Relaxed crystal structures

CdAs (Pbca), relaxed in r2SCAN+D4:
{"group": "Pbca", "cell": {"a": 6, "b": 7.826, "c": 8.048}, "sites": [["Cd", "8c", 0.455, 0.1304, 0.8616], ["As", "8c", 0.1337, 0.0648, 0.0955]]}

HgAs2Br4 (P-1), relaxed in r2SCAN+D4:
{"group": "P-1", "cell": {"a": 4.43, "b": 8.194, "c": 6.553, "alpha": 79.38, "beta": 70, "gamma": 85.38}, "sites": [["Hg", "1a", 0, 0, 0], ["As", "2i", 1.1003, 0.2818, 0.083], ["Br", "2i", 0.3222, 0.1682, 0.3675], ["Br", "2i", 0.5872, 0.3411, 0.7776]]}
